Relaxed structures: R32 Ni3S2(10-11) on Fm-3m Al(100)

1 cell of Ni3S2(10-11) on 2 of Al(100), with [01-1-1] along [001]; the film is strained by −0.6% and −1.6% in the plane and +1.3% along its normal. The learned potential PET-MAD placed the film on the substrate, for up to three pairs of terminations. DFT then relaxed up to 6 Å on each side of the interface, with the rest of the substrate held and the rest of the film rigid, and the same atoms of each slab alone.

The interface (12 Al, 9 Ni and 6 S atoms), relaxed in r2SCAN+rVV10:
27
Lattice="2.8127 2.8127 0 -2.8127 2.8127 0 0 0 35.84" pbc="T T F"
Al -1.409 4.216 6.538
Al 1.404 4.216 6.538
Al -0.002 2.811 8.568
Al 2.81 2.811 8.568
Al 1.406 1.406 10.582
Al 1.406 4.219 10.582
Al -0.004 2.816 12.624
Al 2.809 2.816 12.638
Al 1.4 1.411 14.596
Al 1.398 4.226 14.683
Al -0.003 2.823 16.671
Al 2.799 2.824 16.66
Ni 1.388 1.402 18.063
S -2.743 2.78 19.239
Ni -1.354 1.361 20.197
S 0.061 2.776 21.233
Ni -2.059 3.479 21.263
Ni -0.583 3.428 23.249
S -2.693 2.723 23.288
Ni -1.287 1.292 24.286
S 0.131 2.722 25.286
Ni -1.984 3.433 25.321
S -2.632 2.733 27.334
Ni -0.486 3.424 27.277
Ni -1.243 1.313 28.378
Ni -1.879 3.565 29.264
S 0.128 2.753 29.387

The strained slab of R32 Ni3S2(10-11) alone (9 Ni and 6 S atoms), relaxed in r2SCAN+rVV10:
15
Lattice="2.8127 2.8127 0 -2.8127 2.8127 0 0 0 24" pbc="T T F"
S -2.677 2.783 6.887
Ni -0.666 3.583 7.022
Ni -1.306 1.335 7.909
S 0.086 2.757 8.946
Ni -2.065 3.45 9.007
S -2.687 2.734 11.005
Ni -0.573 3.444 10.963
Ni -1.274 1.305 12.003
S 0.144 2.734 13.004
Ni -1.971 3.446 13.039
Ni -0.473 3.437 14.994
S -2.619 2.746 15.052
Ni -1.23 1.326 16.096
Ni -1.867 3.578 16.982
S 0.141 2.765 17.105
